Relaxed structures: I-42d AgInSe2(110) on Fm-3m K2S(110)

3 cells of AgInSe2(110) on 4 of K2S(110), with [1-11] along [001]; the film is strained by +2.1% and −1.9% in the plane and −0.5% along its normal. The learned potential PET-MAD placed the film on the substrate, for up to three pairs of terminations. DFT then relaxed up to 6 Å on each side of the interface, with the rest of the substrate held and the rest of the film rigid, and the same atoms of each slab alone.

The interface (33 Ag, 33 In, 56 K, 28 S and 66 Se atoms), relaxed in r2SCAN+rVV10:
216
Lattice="0 7.3655 0 -20.8326 0 0 0 0 53.76" pbc="T T F"
K -18.231 1.71 6.947
K -13.023 1.71 6.947
K -7.815 1.71 6.947
K -2.607 1.71 6.947
K -18.231 5.657 6.945
K -13.023 5.657 6.945
K -7.815 5.657 6.945
K -2.607 5.657 6.945
S -15.628 7.364 7.114
S -10.42 7.364 7.114
S -5.212 7.364 7.114
S -0.004 7.364 7.114
S -18.235 3.683 9.462
S -13.026 3.683 9.462
S -7.818 3.683 9.462
S -2.61 3.683 9.462
K -15.628 1.86 9.574
K -10.419 1.86 9.574
K -5.211 1.86 9.574
K -0.003 1.86 9.574
K -15.628 5.505 9.579
K -10.419 5.505 9.579
K -5.211 5.505 9.579
K -0.003 5.505 9.579
S -15.624 0 12.126
S -10.416 0 12.126
S -5.208 0 12.126
S 0 0 12.126
K -18.229 1.841 12.126
K -13.02 1.841 12.126
K -7.812 1.841 12.126
K -2.604 1.841 12.126
K -18.229 5.524 12.126
K -13.02 5.524 12.126
K -7.812 5.524 12.126
K -2.604 5.524 12.126
K -15.624 1.841 14.73
K -10.416 1.841 14.73
K -5.208 1.841 14.73
K 0 1.841 14.73
S -18.229 3.683 14.73
S -13.02 3.683 14.73
S -7.812 3.683 14.73
S -2.604 3.683 14.73
K -15.624 5.524 14.73
K -10.416 5.524 14.73
K -5.208 5.524 14.73
K 0 5.524 14.73
S -15.624 0 17.334
S -10.416 0 17.334
S -5.208 0 17.334
S 0 0 17.334
K -18.229 1.841 17.334
K -13.02 1.841 17.334
K -7.812 1.841 17.334
K -2.604 1.841 17.334
K -18.229 5.524 17.334
K -13.02 5.524 17.334
K -7.812 5.524 17.334
K -2.604 5.524 17.334
K -10.405 2.053 19.737
K -0.134 2.064 19.764
K -5.163 1.883 19.892
S -13.055 3.682 19.896
S -7.78 3.722 19.893
S -2.654 3.771 19.863
K -15.731 5.323 19.867
K -5.341 5.53 19.912
K -10.188 5.605 19.919
K -20.771 5.614 19.994
K -15.518 1.757 20.093
S -18.256 3.606 20.056
K -12.836 6.148 21.737
K -2.708 5.885 22.015
S -10.341 0.397 22.196
S -0.475 0.56 22.291
S -5.239 0.044 22.407
K -18.194 1.382 22.366
K -7.645 2.012 22.48
S -15.684 6.778 22.628
K -12.747 2.437 22.945
K -3.016 2.32 22.983
K -18.266 4.932 23.139
K -7.909 5.816 23.105
Ag -11.05 0.094 24.585
Se -15.742 3.079 24.63
Se -5.489 3.773 24.627
Ag -4.805 6.546 24.631
In -0.48 0.123 24.707
Se -12.332 5.176 24.653
In -14.862 5.642 24.657
Se -1.947 5.354 24.95
Se -18.826 0.032 25.093
Se -8.569 0.854 25.33
Ag -18.089 2.364 25.72
In -7.307 2.93 26.144
Ag -4.495 2.072 26.397
Se -1.833 1.653 26.522
Se -12.191 1.632 26.73
In -14.819 1.836 26.773
In -0.966 4.075 26.939
Se -15.537 6.708 26.941
Ag -11.865 4.227 27
Se -19.181 4.254 27.064
Se -9.052 4.555 27.118
Se -5.242 6.946 27.188
In -7.821 6.815 27.351
Ag -18.075 6.707 27.514
Ag -1.237 0.694 28.889
In -11.406 0.649 29.026
Se -15.677 2.924 29.009
Se -5.113 3.041 29.034
Ag -7.734 3.242 29.02
In -18.277 2.983 29.147
Ag -14.868 5.406 29.129
Se -1.7 5.433 29.062
In -4.276 5.513 29.136
Se -12.221 5.534 29.195
Se -19.364 0.633 29.3
Se -8.814 0.799 29.317
Se -12.197 1.793 31.242
Se -19.141 4.248 31.242
Se -5.253 6.703 31.242
Ag -14.828 1.8 31.261
In -4.409 1.797 31.264
Se -1.809 1.772 31.283
Se -8.753 4.227 31.283
In -11.353 4.252 31.264
Ag -0.94 4.255 31.261
In -18.297 6.708 31.264
Se -15.698 6.683 31.283
Ag -7.884 6.711 31.261
Se -19.17 0.546 33.398
Ag -11.357 0.575 33.417
Se -8.725 0.564 33.439
In -0.938 0.568 33.418
Ag -18.301 3.03 33.417
Se -15.669 3.019 33.439
In -7.882 3.023 33.418
Se -5.282 3.001 33.398
In -14.826 5.478 33.418
Se -12.226 5.457 33.398
Ag -4.412 5.485 33.417
Se -1.781 5.474 33.439
In -14.825 1.797 35.575
Se -12.226 1.772 35.594
Ag -4.412 1.8 35.572
Se -1.781 1.793 35.553
Se -19.17 4.227 35.594
Se -8.725 4.248 35.553
Ag -11.356 4.255 35.572
In -0.937 4.252 35.575
Ag -18.301 6.711 35.572
Se -15.669 6.703 35.553
In -7.881 6.708 35.575
Se -5.281 6.683 35.594
Se -8.754 0.546 37.709
Se -19.141 0.564 37.749
In -11.354 0.568 37.729
Ag -0.94 0.575 37.727
In -18.298 3.023 37.729
Se -15.698 3.001 37.709
Ag -7.885 3.03 37.727
Se -5.253 3.019 37.749
Ag -14.829 5.485 37.727
Se -12.197 5.474 37.749
In -4.41 5.478 37.729
Se -1.81 5.457 37.709
Ag -14.828 1.8 39.883
Se -12.197 1.793 39.864
In -4.409 1.797 39.885
Se -1.809 1.772 39.904
Se -19.141 4.248 39.864
Se -8.753 4.227 39.904
In -11.353 4.252 39.885
Ag -0.94 4.255 39.883
In -18.297 6.708 39.885
Se -15.698 6.683 39.904
Ag -7.884 6.711 39.883
Se -5.253 6.703 39.864
Se -19.191 0.544 42.04
Ag -11.343 0.567 42.038
In -0.972 0.559 42.037
Ag -18.287 3.022 42.038
In -7.916 3.015 42.037
Se -5.303 2.999 42.04
In -14.86 5.47 42.037
Se -12.247 5.454 42.04
Ag -4.398 5.477 42.038
Se -8.7 0.543 42.06
Se -15.644 2.998 42.06
Se -1.756 5.453 42.06
Se -1.909 1.859 44.089
Se -8.854 4.314 44.089
Se -15.798 6.769 44.089
In -14.695 1.764 44.169
Se -12.106 1.926 44.186
In -0.806 4.22 44.169
Se -19.05 4.381 44.186
In -7.751 6.675 44.169
Se -5.162 6.836 44.186
Ag -4.62 2.166 44.467
Ag -11.564 4.621 44.467
Ag -18.508 7.076 44.467
Ag -0.518 0.326 45.641
Ag -7.463 2.781 45.641
Ag -14.407 5.236 45.641
In -11.12 0.089 45.697
In -18.065 2.544 45.697
In -4.176 5 45.697
Se -8.651 0.471 46.291
Se -15.595 2.926 46.291
Se -1.707 5.381 46.291
Se -19.106 0.591 46.84
Se -5.217 3.046 46.84
Se -12.162 5.501 46.84

The strained slab of I-42d AgInSe2(110) alone (33 Ag, 33 In and 66 Se atoms), relaxed in r2SCAN+rVV10:
132
Lattice="0 7.3655 0 -20.8326 0 0 0 0 35.84" pbc="T T F"
Se -19.211 0.533 6.658
Se -5.326 2.993 6.656
Se -12.27 5.448 6.657
Se -8.715 0.481 7.203
Se -15.658 2.936 7.202
Se -1.771 5.392 7.201
Ag -11.273 0.101 7.849
In -0.582 0.231 7.774
Ag -18.216 2.553 7.849
In -7.528 2.686 7.776
Ag -4.328 5.011 7.848
In -14.472 5.141 7.777
Ag -4.683 2.142 9.013
Ag -11.626 4.598 9.013
Ag -18.571 7.052 9.018
In -14.838 1.705 9.317
Se -1.965 1.769 9.304
Se -8.909 4.224 9.308
In -0.95 4.162 9.316
In -7.894 6.617 9.317
Se -15.853 6.678 9.31
Se -12.24 1.927 9.4
Se -19.184 4.38 9.399
Se -5.296 6.837 9.4
Se -8.742 0.541 11.435
Ag -0.944 0.586 11.442
Se -15.687 2.994 11.435
Ag -7.884 3.04 11.444
Ag -14.827 5.493 11.446
Se -1.798 5.45 11.434
Se -19.13 0.602 11.457
In -11.333 0.616 11.459
In -18.279 3.07 11.459
Se -5.238 3.057 11.455
Se -12.182 5.512 11.455
In -4.389 5.526 11.459
Ag -14.831 1.82 13.609
Se -12.199 1.812 13.59
In -4.411 1.817 13.612
Se -1.811 1.792 13.63
Se -8.756 4.247 13.63
Se -19.143 4.268 13.59
In -11.355 4.272 13.612
Ag -0.942 4.275 13.609
In -18.3 6.727 13.612
Se -15.7 6.702 13.63
Ag -7.886 6.73 13.609
Se -5.255 6.723 13.59
Se -19.172 0.566 15.746
Se -5.284 3.021 15.746
Se -12.228 5.476 15.746
Ag -11.359 0.594 15.764
Se -8.727 0.583 15.786
In -0.94 0.587 15.765
Ag -18.303 3.05 15.764
Se -15.671 3.038 15.786
In -7.884 3.042 15.765
In -14.829 5.497 15.765
Ag -4.415 5.505 15.764
Se -1.783 5.493 15.786
In -14.828 1.817 17.922
Se -12.228 1.792 17.941
Ag -4.414 1.82 17.919
Se -1.783 1.812 17.9
Se -19.172 4.247 17.941
Ag -11.359 4.275 17.919
Se -8.727 4.268 17.9
In -0.939 4.272 17.922
Ag -18.303 6.73 17.919
Se -15.671 6.723 17.9
In -7.883 6.727 17.922
Se -5.284 6.702 17.941
Se -19.143 0.583 20.097
In -11.356 0.587 20.076
Se -8.756 0.566 20.056
Ag -0.943 0.594 20.075
In -18.301 3.042 20.076
Se -15.7 3.021 20.056
Ag -7.887 3.05 20.075
Se -5.255 3.038 20.097
Ag -14.831 5.505 20.075
Se -12.199 5.493 20.097
In -4.412 5.497 20.076
Se -1.812 5.476 20.056
Ag -14.831 1.82 22.23
Se -12.199 1.812 22.211
In -4.411 1.817 22.233
Se -19.143 4.268 22.211
In -11.355 4.272 22.233
Ag -0.942 4.275 22.23
In -18.3 6.727 22.233
Ag -7.886 6.73 22.23
Se -5.255 6.723 22.211
Se -1.811 1.792 22.252
Se -8.756 4.247 22.252
Se -15.7 6.702 22.252
Se -19.193 0.563 24.387
Ag -11.345 0.586 24.385
Se -8.702 0.562 24.408
In -0.974 0.579 24.385
Ag -18.289 3.042 24.385
Se -15.647 3.017 24.408
In -7.918 3.034 24.385
Se -5.305 3.018 24.387
In -14.863 5.489 24.385
Se -12.249 5.473 24.387
Ag -4.401 5.497 24.385
Se -1.758 5.472 24.408
Se -1.912 1.878 26.436
Se -8.856 4.333 26.436
Se -15.8 6.788 26.436
In -14.697 1.784 26.516
Se -12.109 1.945 26.533
In -0.809 4.239 26.516
Se -19.053 4.4 26.533
In -7.753 6.694 26.516
Se -5.164 6.855 26.533
Ag -4.622 2.185 26.815
Ag -11.566 4.64 26.815
Ag -18.511 7.095 26.815
In -11.123 0.108 28.044
Ag -0.521 0.345 27.989
In -18.067 2.564 28.044
Ag -7.465 2.801 27.989
In -4.179 5.019 28.044
Ag -14.409 5.256 27.989
Se -8.653 0.49 28.638
Se -15.597 2.945 28.638
Se -1.709 5.4 28.638
Se -19.108 0.61 29.187
Se -5.22 3.065 29.187
Se -12.164 5.521 29.187
